Relaxed structures from a DFT study of S on Ge's site in free-standing monolayer GeS (puckered)

They can include metastable forms and reference structures, such as a clean host or a free molecule. Learned potentials proposed many of the starting structures, and made any amorphous part.

A slab (Ge49S51, charge +1, net moment 1 μB), relaxed in r2SCAN+rVV10:
100
Lattice="17.6653 0 0 0 23.0312 0 0 0 19" pbc="T T F"
S 5.424 21.263 7.798
Ge 7.187 22.949 7.871
Ge 10.667 22.988 8.071
Ge 14.059 22.972 8.109
Ge 3.486 18.256 8.153
S 15.824 21.31 8.225
S 1.852 3.113 8.297
Ge 7.05 4.56 8.333
Ge 3.699 4.683 8.306
Ge 10.681 4.684 8.309
Ge 17.611 18.345 8.317
Ge 7.069 18.362 8.311
S 8.921 21.362 8.348
S 8.899 3.04 8.441
Ge 14.272 4.523 8.426
Ge 17.592 4.605 8.399
Ge 10.564 18.334 8.384
Ge 14.073 18.33 8.368
Ge 17.601 0.007 8.501
S 12.42 3.009 8.542
Ge 10.631 9.143 8.535
Ge 0.019 9.164 8.543
Ge 3.548 9.168 8.524
Ge 7.094 9.18 8.531
Ge 3.534 13.733 8.514
Ge 7.075 13.735 8.541
Ge 17.663 13.752 8.543
S 12.352 21.335 8.456
S 1.714 21.423 8.504
Ge 3.3 0.237 8.578
S 5.275 2.88 8.573
Ge 14.169 9.17 8.56
Ge 10.591 13.759 8.585
Ge 14.123 13.76 8.568
S 16.005 2.843 8.744
S 1.723 16.762 8.724
S 5.307 16.773 8.661
S 15.866 16.757 8.735
S 1.787 7.541 8.792
S 8.845 7.534 8.784
S 12.414 7.539 8.811
S 5.329 7.575 8.797
S 15.929 7.556 8.84
S 12.322 16.739 8.795
S 8.773 16.793 8.848
S 5.302 12.145 8.865
S 8.839 12.145 8.897
S 1.768 12.156 8.874
S 12.358 12.164 8.909
S 15.899 12.165 8.899
S 2.002 1.85 9.924
Ge 5.164 20.775 9.911
S 7.205 0.576 10.219
S 10.624 0.653 10.382
S 3.567 19.244 10.386
S 14.049 0.552 10.457
Ge 15.888 20.833 10.479
S 3.57 5.134 10.636
S 10.522 19.201 10.616
S 14.088 19.184 10.635
S 17.594 19.231 10.585
S 6.919 19.519 10.601
Ge 8.869 2.229 10.687
S 0.064 5.126 10.707
S 7.079 5.128 10.668
S 10.631 5.165 10.664
S 14.183 5.152 10.745
Ge 8.885 20.992 10.721
Ge 5.342 1.93 10.794
Ge 12.373 2.224 10.804
S 3.543 9.818 10.843
S 0.004 14.532 10.833
S 3.533 14.533 10.799
S 7.029 14.503 10.833
Ge 12.317 20.796 10.825
Ge 1.725 20.866 10.808
S 4.199 22.645 10.789
S 0.023 9.828 10.859
S 7.078 9.813 10.853
S 10.611 9.796 10.855
S 14.149 9.825 10.876
S 10.573 14.51 10.884
S 14.126 14.523 10.857
S 17.292 22.964 10.862
Ge 15.908 1.943 11.017
Ge 5.29 16.147 11.018
Ge 1.819 6.74 11.055
Ge 5.32 6.734 11.055
Ge 8.844 6.739 11.051
Ge 15.963 6.737 11.108
Ge 12.404 6.756 11.082
Ge 1.767 16.133 11.062
Ge 12.347 16.13 11.126
Ge 15.889 16.146 11.078
Ge 1.786 11.431 11.176
Ge 5.308 11.418 11.168
Ge 8.847 11.407 11.191
Ge 12.366 11.413 11.202
Ge 15.918 11.43 11.196
Ge 8.795 16.098 11.161

A slab (Ge49S51, charge +1, net moment 1 μB), relaxed in rev-vdW-DF2:
100
Lattice="18.3517 0 0 0 21.881 0 0 0 19" pbc="T T F"
Ge 3.644 21.791 8.033
Ge 10.941 0.036 8.185
Ge 14.572 0.037 8.163
Ge 7.297 0.071 8.183
Ge 11.051 4.414 8.236
Ge 7.421 4.503 8.18
Ge 3.777 4.636 8.203
Ge 3.667 8.807 8.247
Ge 7.407 8.82 8.235
Ge 3.655 13.106 8.238
Ge 7.361 13.11 8.236
Ge 11.046 13.127 8.246
Ge 14.686 13.13 8.243
Ge 18.332 13.114 8.245
Ge 3.663 17.445 8.205
Ge 7.31 17.451 8.187
Ge 10.963 17.512 8.2
Ge 14.649 17.546 8.231
Ge 18.343 17.498 8.195
S 16.47 20.251 8.202
Ge 14.739 4.312 8.33
Ge 11.086 8.747 8.26
Ge 14.721 8.694 8.272
Ge 18.331 8.747 8.265
Ge 18.323 0.005 8.443
S 9.191 2.795 8.438
S 1.99 2.852 8.425
S 5.542 2.912 8.373
Ge 18.3 4.39 8.358
S 1.837 20.222 8.449
S 9.093 20.295 8.439
S 12.775 20.257 8.405
S 12.858 2.727 8.495
S 1.828 7.139 8.505
S 9.228 7.145 8.495
S 12.897 7.063 8.526
S 5.545 7.191 8.465
S 1.816 11.472 8.499
S 5.503 11.476 8.482
S 9.216 11.482 8.488
S 12.873 11.488 8.515
S 16.502 11.489 8.517
S 5.494 15.8 8.454
S 9.148 15.848 8.473
S 1.803 15.854 8.487
S 12.816 15.902 8.465
S 16.501 15.91 8.48
S 5.462 20.279 8.458
S 16.585 2.637 8.621
S 16.552 7.046 8.552
S 3.665 0.717 10.409
S 2.04 2.044 10.358
S 7.27 0.663 10.531
Ge 16.539 19.802 10.527
S 14.584 0.446 10.563
S 10.944 0.558 10.555
S 11.034 4.913 10.607
S 3.724 5.038 10.554
S 7.368 4.978 10.561
S 3.676 9.306 10.611
S 7.375 9.325 10.6
S 11.053 9.295 10.621
S 14.703 9.271 10.625
S 18.345 9.299 10.624
S 7.346 13.647 10.597
S 3.653 13.662 10.603
S 11.022 13.699 10.605
S 14.674 13.73 10.599
S 18.33 13.679 10.603
S 3.678 17.991 10.562
S 7.294 18.061 10.551
S 10.938 18.092 10.554
S 14.63 18.114 10.592
S 18.33 18.166 10.568
Ge 5.557 2.407 10.725
S 0.064 4.883 10.678
S 14.714 4.863 10.68
S 18.022 -0.001 10.832
Ge 12.794 2.15 10.844
Ge 9.159 2.254 10.797
Ge 5.555 6.666 10.829
Ge 5.522 10.953 10.848
Ge 5.504 15.289 10.829
Ge 9.168 15.303 10.844
Ge 16.509 15.342 10.847
Ge 12.841 15.365 10.834
Ge 5.468 19.641 10.817
Ge 1.886 19.694 10.816
Ge 9.115 19.725 10.801
Ge 12.777 19.733 10.785
Ge 12.886 6.529 10.89
Ge 16.549 6.507 10.918
Ge 1.853 6.615 10.864
Ge 9.225 6.59 10.852
Ge 1.827 10.941 10.864
Ge 12.882 10.925 10.877
Ge 16.512 10.931 10.88
Ge 9.222 10.953 10.853
Ge 1.82 15.291 10.855
Ge 16.475 1.945 10.967

A slab (Ge49S51), relaxed in rev-vdW-DF2:
100
Lattice="18.3517 0 0 0 21.881 0 0 0 19" pbc="T T F"
Ge 3.627 21.67 7.942
Ge 3.829 4.723 8.018
Ge 7.308 0.036 8.145
S 2.041 2.971 8.099
Ge 7.475 4.515 8.069
S 5.58 2.96 8.215
Ge 11.104 4.392 8.182
Ge 18.262 4.394 8.235
Ge 14.725 8.742 8.236
Ge 3.668 8.844 8.17
Ge 11.114 8.79 8.209
Ge 18.32 8.789 8.209
Ge 7.43 8.877 8.184
Ge 3.648 13.131 8.23
Ge 7.352 13.099 8.201
Ge 11.038 13.157 8.238
Ge 7.304 17.437 8.202
Ge 10.945 17.458 8.205
Ge 10.999 21.867 8.225
Ge 14.787 4.256 8.314
Ge 14.692 13.204 8.274
Ge 18.332 13.18 8.275
Ge 3.655 17.46 8.266
Ge 14.63 17.537 8.316
Ge 14.642 21.798 8.284
S 9.227 2.791 8.366
S 1.817 7.172 8.387
S 5.563 7.243 8.357
S 9.256 7.196 8.408
S 5.487 11.474 8.425
S 9.203 11.469 8.422
S 12.766 15.829 8.43
Ge 18.334 17.575 8.355
S 5.486 20.228 8.44
S 9.11 20.281 8.447
S 12.887 2.707 8.493
S 12.915 7.099 8.462
S 16.545 7.092 8.48
S 1.807 11.506 8.468
S 12.89 11.54 8.485
S 16.507 11.546 8.508
S 5.49 15.8 8.462
S 9.113 15.809 8.471
S 1.806 15.879 8.532
S 12.781 20.187 8.511
S 16.522 15.927 8.55
S 1.834 20.18 8.562
S 16.467 20.177 8.55
Ge 18.33 0.012 8.682
S 16.619 2.605 8.656
S 1.97 2.016 9.975
S 3.657 0.795 10.201
S 3.727 5.043 10.383
S 7.383 5.009 10.443
S 7.249 0.702 10.463
S 11.043 4.946 10.539
S 3.67 9.3 10.538
S 10.942 0.577 10.572
Ge 5.533 2.471 10.569
S 0.092 4.896 10.553
S 14.73 4.895 10.639
S 7.374 9.327 10.553
S 11.067 9.324 10.57
S 14.711 9.299 10.591
S 18.35 9.311 10.573
S 3.663 13.644 10.598
S 7.327 13.589 10.568
S 10.989 13.653 10.593
S 18.344 13.692 10.638
S 14.666 13.756 10.633
S 3.719 17.97 10.627
S 10.886 18.02 10.566
S 7.293 18.054 10.564
S 14.576 0.475 10.651
Ge 9.158 2.273 10.73
Ge 1.867 6.618 10.735
Ge 5.553 6.673 10.706
S 14.538 17.918 10.652
S 0.03 18.12 10.735
Ge 16.582 6.516 10.837
Ge 9.234 6.62 10.755
Ge 12.9 6.557 10.82
Ge 1.834 10.944 10.818
Ge 5.515 10.947 10.786
Ge 9.222 10.974 10.787
Ge 12.887 10.959 10.837
Ge 9.149 15.246 10.835
Ge 5.511 15.253 10.824
Ge 12.817 15.396 10.809
Ge 5.479 19.65 10.811
Ge 9.119 19.697 10.803
Ge 12.806 2.168 10.855
Ge 16.523 10.95 10.851
Ge 1.836 15.301 10.88
Ge 16.506 15.369 10.897
Ge 12.784 19.58 10.873
Ge 1.905 19.659 10.926
Ge 16.515 19.809 10.944
S 18.092 0.073 11.052
Ge 16.512 1.93 11.058

A slab (Ge49S51, charge -1, net moment 1 μB), relaxed in rev-vdW-DF2:
100
Lattice="18.3517 0 0 0 21.881 0 0 0 19" pbc="T T F"
S 1.835 3.137 7.914
Ge 3.873 4.559 8.241
Ge 18.15 4.56 8.241
Ge 11.011 4.402 8.346
Ge 7.363 21.722 8.305
Ge 14.66 21.724 8.304
Ge 7.317 4.325 8.364
Ge 14.705 4.327 8.365
Ge 3.678 8.83 8.412
Ge 11.01 8.804 8.434
Ge 18.344 8.83 8.412
Ge 11.012 17.365 8.416
Ge 11.012 21.782 8.351
Ge 7.356 8.839 8.451
Ge 14.665 8.839 8.452
Ge 0.005 13.18 8.498
Ge 3.664 13.181 8.498
Ge 7.329 13.167 8.493
Ge 11.011 13.179 8.511
Ge 14.692 13.166 8.494
Ge 7.35 17.505 8.485
Ge 14.673 17.506 8.486
Ge 3.675 17.563 8.511
Ge 18.346 17.563 8.511
S 5.597 20.075 8.534
S 16.426 20.077 8.535
Ge 0.074 0.076 8.646
Ge 3.595 0.076 8.647
S 5.454 2.704 8.613
S 9.186 2.746 8.561
S 12.836 2.747 8.562
S 16.568 2.707 8.614
S 1.835 7.174 8.566
S 5.52 7.199 8.63
S 9.17 7.166 8.63
S 12.851 7.166 8.63
S 16.502 7.199 8.63
S 9.22 20.138 8.624
S 12.803 20.139 8.623
S 1.835 11.531 8.709
S 5.484 11.521 8.708
S 9.155 11.52 8.703
S 12.866 11.519 8.704
S 16.538 11.52 8.709
S 9.18 15.751 8.679
S 12.843 15.751 8.68
S 1.835 15.91 8.748
S 5.488 15.888 8.716
S 16.534 15.887 8.717
S 1.834 20.22 8.703
S 1.836 1.87 9.56
S 0.032 4.901 10.591
S 3.639 4.9 10.591
S 7.397 0.51 10.651
S 11.011 0.546 10.686
S 14.627 0.512 10.651
S 7.328 4.922 10.707
S 11.01 4.934 10.705
S 14.694 4.923 10.708
S 0.012 9.3 10.782
S 3.659 9.3 10.782
S 7.333 9.312 10.815
S 11.01 9.322 10.797
S 14.689 9.311 10.816
S 7.41 17.977 10.829
S 11.012 17.957 10.77
S 14.613 17.979 10.829
Ge 9.18 2.163 10.91
Ge 12.843 2.164 10.911
Ge 1.836 6.544 10.896
S 11.011 13.634 10.87
S 0.009 13.705 10.855
S 3.661 13.705 10.855
S 7.31 13.682 10.853
S 14.712 13.68 10.853
S 3.693 18.13 10.859
S 18.33 18.13 10.859
Ge 5.512 19.81 10.892
Ge 16.511 19.812 10.893
S 3.915 0.183 11
S 18.11 0.187 10.999
Ge 5.496 2.027 11.004
Ge 16.528 2.03 11.005
Ge 5.469 6.525 10.959
Ge 16.553 6.526 10.959
Ge 9.162 6.559 10.967
Ge 12.858 6.559 10.968
Ge 9.175 10.965 11.049
Ge 12.846 10.965 11.05
Ge 9.172 15.315 11.045
Ge 12.85 15.314 11.046
Ge 9.201 19.603 11
Ge 12.823 19.604 10.999
Ge 1.835 10.941 11.051
Ge 5.492 10.945 11.051
Ge 16.53 10.944 11.052
Ge 1.835 15.356 11.086
Ge 5.502 15.354 11.069
Ge 16.52 15.353 11.07
Ge 1.835 19.769 11.066

A slab (Ge49S51, charge -2), relaxed in rev-vdW-DF2:
100
Lattice="18.3517 0 0 0 21.881 0 0 0 19" pbc="T T F"
S 1.831 3.119 7.835
Ge 3.885 4.528 8.126
Ge 18.13 4.528 8.137
Ge 7.314 4.287 8.327
Ge 14.7 4.292 8.335
Ge 11.008 4.389 8.315
Ge 3.676 8.831 8.338
Ge 18.342 8.831 8.339
Ge 11.005 8.838 8.371
Ge 7.346 8.867 8.386
Ge 14.669 8.869 8.39
Ge 11.013 17.308 8.448
Ge 7.381 21.659 8.393
Ge 14.639 21.673 8.398
S 1.834 7.175 8.474
S 5.52 7.211 8.541
S 16.497 7.21 8.543
Ge 0.015 13.206 8.492
Ge 3.647 13.211 8.491
Ge 7.309 13.201 8.477
Ge 11.007 13.216 8.494
Ge 14.706 13.184 8.474
Ge 11.008 21.71 8.467
S 5.456 2.673 8.587
S 9.196 2.733 8.565
S 12.818 2.736 8.571
S 16.554 2.682 8.603
S 9.164 7.195 8.553
S 12.847 7.198 8.553
S 9.124 11.54 8.626
S 12.888 11.528 8.626
S 9.184 15.691 8.649
Ge 7.332 17.514 8.571
Ge 14.681 17.506 8.571
Ge 3.668 17.646 8.632
Ge 18.338 17.64 8.63
Ge 3.55 0.138 8.742
S 1.832 11.54 8.662
S 5.458 11.547 8.659
S 16.561 11.535 8.659
S 12.841 15.691 8.655
S 5.451 15.913 8.744
S 16.559 15.903 8.749
S 5.639 20.044 8.685
S 16.381 20.06 8.698
Ge 0.101 0.146 8.761
S 1.829 15.982 8.818
S 9.227 20.078 8.763
S 12.794 20.086 8.759
S 1.822 20.235 8.81
S 1.844 1.912 9.535
S 0.031 4.902 10.486
S 3.637 4.898 10.478
S 7.419 0.551 10.711
S 14.591 0.554 10.718
S 7.323 4.949 10.651
S 11.005 4.988 10.656
S 14.687 4.959 10.657
S 0.018 9.286 10.71
S 3.652 9.289 10.708
S 7.316 9.325 10.747
S 11.003 9.357 10.729
S 11.005 0.561 10.772
Ge 1.836 6.528 10.798
S 14.698 9.32 10.752
S 11.008 13.564 10.848
S 7.284 13.669 10.842
S 14.731 13.65 10.838
S 11.013 17.837 10.825
Ge 9.189 2.197 10.929
Ge 12.821 2.198 10.936
Ge 5.447 6.533 10.864
Ge 16.569 6.538 10.867
Ge 9.148 6.601 10.89
Ge 12.86 6.607 10.892
S 0.021 13.688 10.852
S 3.642 13.694 10.85
S 7.447 17.796 10.916
S 14.575 17.811 10.914
Ge 5.489 2.032 11.007
Ge 16.519 2.036 11.027
Ge 1.834 10.925 10.992
Ge 5.474 10.942 10.99
Ge 16.543 10.936 10.992
Ge 9.162 11.002 10.967
Ge 12.847 10.999 10.968
Ge 9.155 15.303 11.019
Ge 12.857 15.281 11.023
S 18.311 18.148 10.982
S 3.698 18.155 10.983
S 3.952 0.146 11.081
S 18.061 0.162 11.1
Ge 1.83 15.347 11.125
Ge 16.523 15.338 11.083
Ge 5.488 15.351 11.08
Ge 9.185 19.442 11.118
Ge 12.834 19.452 11.114
Ge 5.517 19.881 11.057
Ge 16.49 19.872 11.069
Ge 1.826 19.777 11.165
